Relaxed crystal structures

Hf7TiO16 (P1), relaxed in r2SCAN+rVV10:
{"group": "P1", "cell": {"a": 7.045, "b": 7.096, "c": 7.208, "alpha": 119.07, "beta": 119.11, "gamma": 90.45}, "sites": [["Hf", "1a", 0, 0, 0], ["Hf", "1a", 0.0075, 0.5145, 0.0632], ["Hf", "1a", 0.029, 0.5357, 0.5644], ["Hf", "1a", 0.4784, 0.4798, 0.4973], ["Hf", "1a", 0.4923, 0.5033, 0.9967], ["Hf", "1a", 0.5186, 0.0305, 0.5567], ["Hf", "1a", 0.9715, 0.9859, 0.4951], ["Ti", "1a", 0.5151, 0.0269, 0.0674], ["O", "1a", 0.0931, 0.3526, 0.2607], ["O", "1a", 0.1589, 0.5247, 0.8918], ["O", "1a", 0.1684, 0.9155, 0.8053], ["O", "1a", 0.2919, 0.1692, 0.6559], ["O", "1a", 0.3485, 0.7071, 0.3933], ["O", "1a", 0.3633, 0.1208, 0.2954], ["O", "1a", 0.3863, 0.639, 0.7583], ["O", "1a", 0.4765, 0.3344, 0.1562], ["O", "1a", 0.5911, 0.8591, 0.2494], ["O", "1a", 0.6505, 0.03, 0.9038], ["O", "1a", 0.6558, 0.4098, 0.7966], ["O", "1a", 0.7985, 0.6704, 0.6643], ["O", "1a", 0.8325, 0.2131, 0.3936], ["O", "1a", 0.8626, 0.6259, 0.2998], ["O", "1a", 0.8797, 0.135, 0.7607], ["O", "1a", 0.9802, 0.843, 0.1638]]}

Hg6Si2O7 (C2/m), relaxed in r2SCAN+rVV10:
{"group": "C2/m", "cell": {"a": 11.811, "b": 7.523, "c": 5.992, "beta": 111.13}, "sites": [["Hg", "4i", 0.3854, 0, 0.9494], ["Hg", "8j", 0.1154, 0.2615, 0.5831], ["Si", "4i", 0.1469, 0, 0.1004], ["O", "2a", 0, 0, 0], ["O", "4i", 0.1935, 0, 0.873], ["O", "8j", 0.1938, 0.1788, 0.2611]]}

AlSbO3 (R-3), relaxed in r2SCAN+rVV10:
{"group": "R-3", "cell": {"a": 4.869, "c": 20.296}, "sites": [["Al", "6c", 0, 0, 0.1667], ["Sb", "6c", 0, 0, 0.4013], ["O", "18f", 0.0003, 0.3528, 0.5511]]}
